Relaxed crystal structures

CaPd6Sb (Fm-3m), relaxed in r2SCAN:
{"group": "Fm-3m", "cell": {"a": 8.074}, "sites": [["Ca", "4a", 0, 0, 0], ["Sb", "4b", 0.5, 0.5, 0.5], ["Pd", "24d", 0, 0.25, 0.25]]}

Ca3Pd15Sb2 (P4/mmm), relaxed in r2SCAN:
{"group": "P4/mmm", "cell": {"a": 4.087, "c": 20.055}, "sites": [["Ca", "1a", 0, 0, 0], ["Ca", "2g", 0, 0, 0.399], ["Sb", "2g", 0, 0, 0.198], ["Pd", "1c", 0.5, 0.5, 0], ["Pd", "2h", 0.5, 0.5, 0.1997], ["Pd", "2h", 0.5, 0.5, 0.3964], ["Pd", "4i", 0, 0.5, 0.1046], ["Pd", "4i", 0, 0.5, 0.2929], ["Pd", "2e", 0, 0.5, 0.5]]}

Ca3Pd13Sb2 (P4/mmm), relaxed in r2SCAN:
{"group": "P4/mmm", "cell": {"a": 4.107, "c": 18.954}, "sites": [["Ca", "1a", 0, 0, 0], ["Ca", "2g", 0, 0, 0.3934], ["Sb", "2h", 0.5, 0.5, 0.1966], ["Pd", "1c", 0.5, 0.5, 0], ["Pd", "2h", 0.5, 0.5, 0.3922], ["Pd", "4i", 0, 0.5, 0.11], ["Pd", "4i", 0, 0.5, 0.2824], ["Pd", "2e", 0, 0.5, 0.5]]}

Sr3Pd13Sb2 (P4/mmm), relaxed in r2SCAN:
{"group": "P4/mmm", "cell": {"a": 4.195, "c": 19.216}, "sites": [["Sr", "1a", 0, 0, 0], ["Sr", "2g", 0, 0, 0.3911], ["Sb", "2h", 0.5, 0.5, 0.1953], ["Pd", "1c", 0.5, 0.5, 0], ["Pd", "2h", 0.5, 0.5, 0.3892], ["Pd", "4i", 0, 0.5, 0.1129], ["Pd", "4i", 0, 0.5, 0.2769], ["Pd", "2e", 0, 0.5, 0.5]]}

Mg3Pd13Sb2 (P4/mmm), relaxed in r2SCAN:
{"group": "P4/mmm", "cell": {"a": 3.999, "c": 18.562}, "sites": [["Mg", "1a", 0, 0, 0], ["Mg", "2g", 0, 0, 0.3959], ["Sb", "2h", 0.5, 0.5, 0.1981], ["Pd", "1c", 0.5, 0.5, 0], ["Pd", "2h", 0.5, 0.5, 0.3959], ["Pd", "4i", 0, 0.5, 0.105], ["Pd", "4i", 0, 0.5, 0.2908], ["Pd", "2e", 0, 0.5, 0.5]]}

CaPd7Sb (P4/mmm), relaxed in r2SCAN:
{"group": "P4/mmm", "cell": {"a": 4.065, "c": 18.797}, "sites": [["Pd", "1a", 0, 0, 0], ["Ca", "2g", 0, 0, 0.3913], ["Sb", "2h", 0.5, 0.5, 0.19], ["Pd", "1c", 0.5, 0.5, 0], ["Pd", "2h", 0.5, 0.5, 0.3897], ["Pd", "4i", 0, 0.5, 0.1022], ["Pd", "4i", 0, 0.5, 0.2782], ["Pd", "2e", 0, 0.5, 0.5]]}

Y3Pd13Sb2 (P4/mmm), relaxed in r2SCAN:
{"group": "P4/mmm", "cell": {"a": 4.134, "c": 18.777}, "sites": [["Y", "1a", 0, 0, 0], ["Y", "2g", 0, 0, 0.3939], ["Sb", "2h", 0.5, 0.5, 0.1966], ["Pd", "1c", 0.5, 0.5, 0], ["Pd", "2h", 0.5, 0.5, 0.3922], ["Pd", "4i", 0, 0.5, 0.1085], ["Pd", "4i", 0, 0.5, 0.284], ["Pd", "2e", 0, 0.5, 0.5]]}

Mg3Pd13Sb2 (I4/mmm), relaxed in r2SCAN:
{"group": "I4/mmm", "cell": {"a": 4.014, "c": 36.821}, "sites": [["Mg", "2a", 0, 0, 0], ["Mg", "4e", 0, 0, 0.1975], ["Sb", "4e", 0, 0, 0.4008], ["Pd", "2b", 0, 0, 0.5], ["Pd", "4e", 0, 0, 0.3014], ["Pd", "8g", 0, 0.5, 0.0527], ["Pd", "8g", 0, 0.5, 0.1457], ["Pd", "4d", 0, 0.5, 0.25]]}

Mg3Pd13Sb2 (I4/mmm), relaxed in r2SCAN:
{"group": "I4/mmm", "cell": {"a": 3.973, "c": 37.843}, "sites": [["Mg", "2a", 0, 0, 0], ["Mg", "4e", 0, 0, 0.1993], ["Sb", "4e", 0, 0, 0.0995], ["Pd", "2b", 0, 0, 0.5], ["Pd", "4e", 0, 0, 0.3013], ["Pd", "8g", 0, 0.5, 0.053], ["Pd", "8g", 0, 0.5, 0.146], ["Pd", "4d", 0, 0.5, 0.25]]}

Ca3Pd13Sb2 (I4/mmm), relaxed in r2SCAN:
{"group": "I4/mmm", "cell": {"a": 4.129, "c": 37.547}, "sites": [["Ca", "2a", 0, 0, 0], ["Ca", "4e", 0, 0, 0.1961], ["Sb", "4e", 0, 0, 0.4016], ["Pd", "2b", 0, 0, 0.5], ["Pd", "4e", 0, 0, 0.3032], ["Pd", "8g", 0, 0.5, 0.0551], ["Pd", "8g", 0, 0.5, 0.1416], ["Pd", "4d", 0, 0.5, 0.25]]}

Ca3Pd13Sb2 (Cmmm), relaxed in r2SCAN:
{"group": "Cmmm", "cell": {"a": 5.452, "b": 9.084, "c": 13.515}, "sites": [["Ca", "2a", 0, 0, 0], ["Ca", "4k", 0, 0, 0.3541], ["Pd", "4i", 0, 0.3382, 0], ["Pd", "8n", 0, 0.3335, 0.3342], ["Sb", "4l", 0, 0.5, 0.171], ["Pd", "8m", 0.25, 0.25, 0.1652], ["Pd", "2c", 0.5, 0, 0.5], ["Pd", "4f", 0.25, 0.25, 0.5]]}

Ca3Pd13Sb2 (Cmmm), relaxed in r2SCAN:
{"group": "Cmmm", "cell": {"a": 16.503, "b": 9.03, "c": 4.498}, "sites": [["Ca", "2a", 0, 0, 0], ["Ca", "4g", 0.3433, 0, 0], ["Pd", "4i", 0, 0.3333, 0], ["Pd", "8p", 0.3332, 0.3354, 0], ["Sb", "4h", 0.1691, 0, 0.5], ["Pd", "2c", 0.5, 0, 0.5], ["Pd", "8q", 0.0804, 0.2402, 0.5], ["Pd", "4f", 0.25, 0.25, 0.5]]}
